Relaxed point defects in C6H4B2N2SeCl6 (C2/c)

Each is one defect in a periodic cell, named by the atoms that it adds and removes. Nearby atoms may have rearranged, and its site needn't be the most stable one. Unless it was free, the lattice is the bulk crystal's, which may come from another functional.

Sb in place of one Se atom (B8C24Cl24H16N8SbSe3, charge -1), relaxed in r2SCAN+rVV10:
84
Lattice="1.4527 5.7457 7.7883 -1.4527 5.7457 -7.7883 -14.7851 0 -0.0784" pbc="T T T"
Cl -7.719 5.672 -6.295
C -1.561 4.639 -6.153
H -1.723 6.768 -6.117
C -2.249 5.826 -6.004
Se -10.332 6.652 -5.889
C -3.622 5.828 -5.708
C -4.313 4.643 -5.557
H -4.147 6.771 -5.595
Cl -12.946 5.672 -5.477
B -13.025 7.532 -5.377
H -5.37 4.645 -5.325
Cl -10.086 3.427 -4.196
Cl -13.545 8.087 -3.716
Cl -2.31 3.324 -2.76
Cl -9.675 9.065 -2.783
B -10.626 3.976 -2.537
H -3.454 6.792 -2.506
Cl -10.693 5.839 -2.419
N -12.095 3.525 -2.272
H -4.728 4.688 -2.257
C -4.508 6.799 -2.264
C -12.6 2.283 -2.183
N -4.674 9.248 -2.217
C -5.227 5.642 -2.123
C -5.198 8.017 -2.105
Se -13.332 4.834 -2.018
C -14.008 2.27 -1.889
N -14.533 3.5 -1.78
C -6.617 5.655 -1.821
C -6.606 8.031 -1.812
H -7.137 4.707 -1.726
C -7.315 6.823 -1.66
N -7.11 9.274 -1.725
Cl -1.144 5.802 -1.452
B -8.578 9.728 -1.462
H -0.968 1.046 -1.408
B -1.229 3.921 -1.425
H -8.373 6.83 -1.434
Cl -9.531 3.322 -1.209
Cl -2.116 9.075 -1.153
Cl -13 8.238 -0.367
Cl -5.669 2.332 -0.282
Cl -1.736 3.294 0.214
Cl -9.117 9.186 0.198
Cl -12.656 2.443 1.086
Cl -5.356 8.251 1.161
H -6.423 4.684 1.35
Cl -13.402 5.726 1.289
B -13.555 7.622 1.293
H -13.836 10.384 1.325
B -6.188 1.785 1.383
N -7.662 2.234 1.649
C -7.48 4.681 1.58
H -7.666 6.793 1.631
C -8.176 3.467 1.745
C -8.185 5.845 1.741
N -0.213 7.926 1.662
C -0.786 9.164 1.783
Sb -1.49 6.373 1.939
N -10.097 2.234 2.146
C -9.583 3.468 2.05
C -9.574 5.845 2.051
C -2.185 9.166 2.085
C -10.279 4.681 2.213
H -10.093 6.793 2.16
N -2.76 7.93 2.208
H -11.336 4.684 2.444
Cl -4.363 5.733 2.509
B -4.203 7.629 2.499
Cl -12.397 8.251 2.623
Cl -5.101 2.445 2.704
Cl -1.228 3.284 3.66
Cl -4.764 8.259 4.152
H -9.38 6.826 5.231
B -1.74 3.92 5.295
Cl -1.818 5.801 5.317
H -10.617 4.704 5.528
C -10.439 6.82 5.457
C -11.137 5.652 5.622
Se -4.422 4.838 5.803
C -12.527 5.64 5.923
H -13.027 4.686 6.058
C -13.245 6.798 6.061
Cl -7.057 5.845 6.202

Sb in place of one Se atom (B8C24Cl24H16N8SbSe3, charge +1), loosely relaxed in r2SCAN+rVV10:
84
Lattice="1.4527 5.7457 7.7883 -1.4527 5.7457 -7.7883 -14.7851 0 -0.0784" pbc="T T T"
Cl -7.715 5.61 -6.45
H -1.715 6.569 -6.093
C -2.224 5.614 -5.992
Se -10.333 6.593 -5.887
C -3.648 5.614 -5.711
C -4.363 4.47 -5.589
H -4.156 6.569 -5.606
H -5.429 4.479 -5.399
Cl -12.957 5.618 -5.314
B -13.011 7.477 -5.271
Cl -10.151 3.496 -4.151
Cl -13.513 8.093 -3.617
Cl -9.725 9.133 -2.809
Cl -2.215 3.697 -2.686
H -3.419 6.922 -2.571
B -10.606 4.044 -2.474
N -4.7 9.39 -2.453
Cl -10.713 5.911 -2.347
C -4.476 6.93 -2.341
C -5.186 8.147 -2.261
H -4.648 4.822 -2.175
C -12.618 2.386 -2.072
N -12.084 3.61 -2.149
C -5.174 5.77 -2.121
C -6.591 8.135 -1.929
N -7.128 9.358 -1.85
Se -13.244 4.945 -1.794
C -6.564 5.762 -1.819
C -14.734 1.182 -1.657
C -14.022 2.399 -1.74
H -7.062 4.81 -1.662
C -7.28 6.923 -1.71
N -14.51 3.641 -1.549
H -8.334 6.93 -1.462
B -8.606 9.796 -1.524
H -1.006 1.176 -1.348
Cl -9.486 3.389 -1.187
B -1.208 4.008 -1.202
Cl -2.223 9.468 -1.219
Cl -1.229 5.946 -0.862
Cl -5.701 2.327 -0.376
Cl -12.917 7.924 -0.167
Cl -9.058 9.253 0.155
Cl -1.839 3.192 0.283
Cl -5.323 8.167 0.974
Cl -12.68 2.346 1.187
H -6.455 4.609 1.228
B -6.201 1.722 1.283
H -13.777 10.223 1.397
C -7.496 4.616 1.52
B -13.482 7.456 1.507
N -7.668 2.167 1.6
H -7.683 6.733 1.566
C -8.181 3.4 1.718
Cl -13.493 5.547 1.708
C -8.189 5.782 1.706
C -0.058 10.215 1.668
N -0.18 7.79 1.787
C -0.738 8.962 1.82
Sb -1.485 6.035 1.934
C -2.23 8.962 2.048
C -9.575 3.402 2.079
Cl -4.268 5.553 2.099
C -9.562 5.783 2.082
N -2.789 7.791 2.085
N -10.089 2.17 2.2
H -10.067 6.735 2.22
C -10.258 4.619 2.272
B -4.273 7.461 2.289
Cl -5.073 2.345 2.604
H -11.299 4.615 2.566
Cl -12.429 8.167 2.816
Cl -1.121 3.184 3.598
Cl -4.835 7.941 3.961
Cl -1.741 5.95 4.72
B -1.764 4.011 5.071
H -9.422 6.925 5.249
H -10.695 4.807 5.448
C -10.476 6.92 5.498
Se -4.517 4.945 5.581
C -11.193 5.759 5.607
C -12.583 5.769 5.911
H -13.108 4.821 5.966
Cl -7.041 5.918 6.134

Sb in place of one Se atom (B8C24Cl24H16N8SbSe3, atomic moments summing to 0.6 μB), loosely relaxed in r2SCAN+rVV10:
84
Lattice="1.4527 5.7457 7.7883 -1.4527 5.7457 -7.7883 -14.7851 0 -0.0784" pbc="T T T"
Cl -7.716 5.659 -6.37
C -1.539 4.553 -6.141
H -1.717 6.669 -6.112
C -2.237 5.722 -6.001
Se -10.335 6.638 -5.888
C -3.635 5.726 -5.708
C -4.339 4.562 -5.569
H -4.148 6.676 -5.597
H -5.4 4.569 -5.354
Cl -12.957 5.659 -5.408
B -13.022 7.517 -5.335
Cl -10.134 3.489 -4.18
Cl -13.541 8.102 -3.681
Cl -9.69 9.115 -2.798
Cl -2.278 3.49 -2.718
B -10.63 4.032 -2.508
H -3.439 6.848 -2.534
Cl -10.724 5.895 -2.381
C -4.494 6.862 -2.295
N -4.678 9.317 -2.34
N -12.105 3.581 -2.218
H -4.702 4.751 -2.209
C -5.188 8.084 -2.176
C -12.617 2.345 -2.139
C -5.209 5.707 -2.113
Se -13.307 4.891 -1.892
C -6.594 8.092 -1.86
C -14.023 2.334 -1.821
C -6.599 5.717 -1.809
N -7.109 9.328 -1.783
N -14.536 3.566 -1.659
H -7.114 4.77 -1.683
C -7.299 6.886 -1.671
B -8.583 9.78 -1.495
H -0.984 1.096 -1.38
H -8.355 6.898 -1.432
B -1.237 3.951 -1.292
Cl -9.525 3.372 -1.201
Cl -2.152 9.25 -1.199
Cl -1.215 5.851 -1.123
Cl -5.676 2.352 -0.315
Cl -12.982 8.058 -0.286
Cl -9.084 9.242 0.176
Cl -1.793 3.192 0.265
Cl -12.666 2.403 1.118
Cl -5.357 8.237 1.095
B -6.196 1.773 1.342
H -6.442 4.666 1.29
B -13.531 7.534 1.395
H -13.811 10.3 1.352
C -7.492 4.666 1.548
Cl -13.452 5.634 1.516
N -7.669 2.218 1.626
H -7.683 6.779 1.596
C -8.183 3.452 1.729
C -8.196 5.829 1.72
N -0.207 7.856 1.724
C -0.769 9.068 1.8
Sb -1.496 6.23 1.931
C -9.585 3.451 2.06
C -9.578 5.83 2.06
N -2.777 7.864 2.145
C -2.21 9.073 2.067
N -10.097 2.217 2.167
C -10.277 4.665 2.236
H -10.093 6.779 2.181
Cl -4.319 5.652 2.295
B -4.241 7.553 2.402
H -11.327 4.663 2.495
Cl -5.093 2.411 2.667
Cl -12.414 8.222 2.699
Cl -1.178 3.191 3.608
Cl -4.785 8.096 4.079
Cl -1.761 5.855 4.985
B -1.739 3.955 5.159
H -9.401 6.899 5.224
H -10.637 4.769 5.483
C -10.457 6.885 5.464
C -11.154 5.715 5.607
Se -4.456 4.897 5.679
C -12.544 5.702 5.912
H -13.048 4.746 6.01
C -13.261 6.856 6.091
Cl -7.034 5.898 6.162
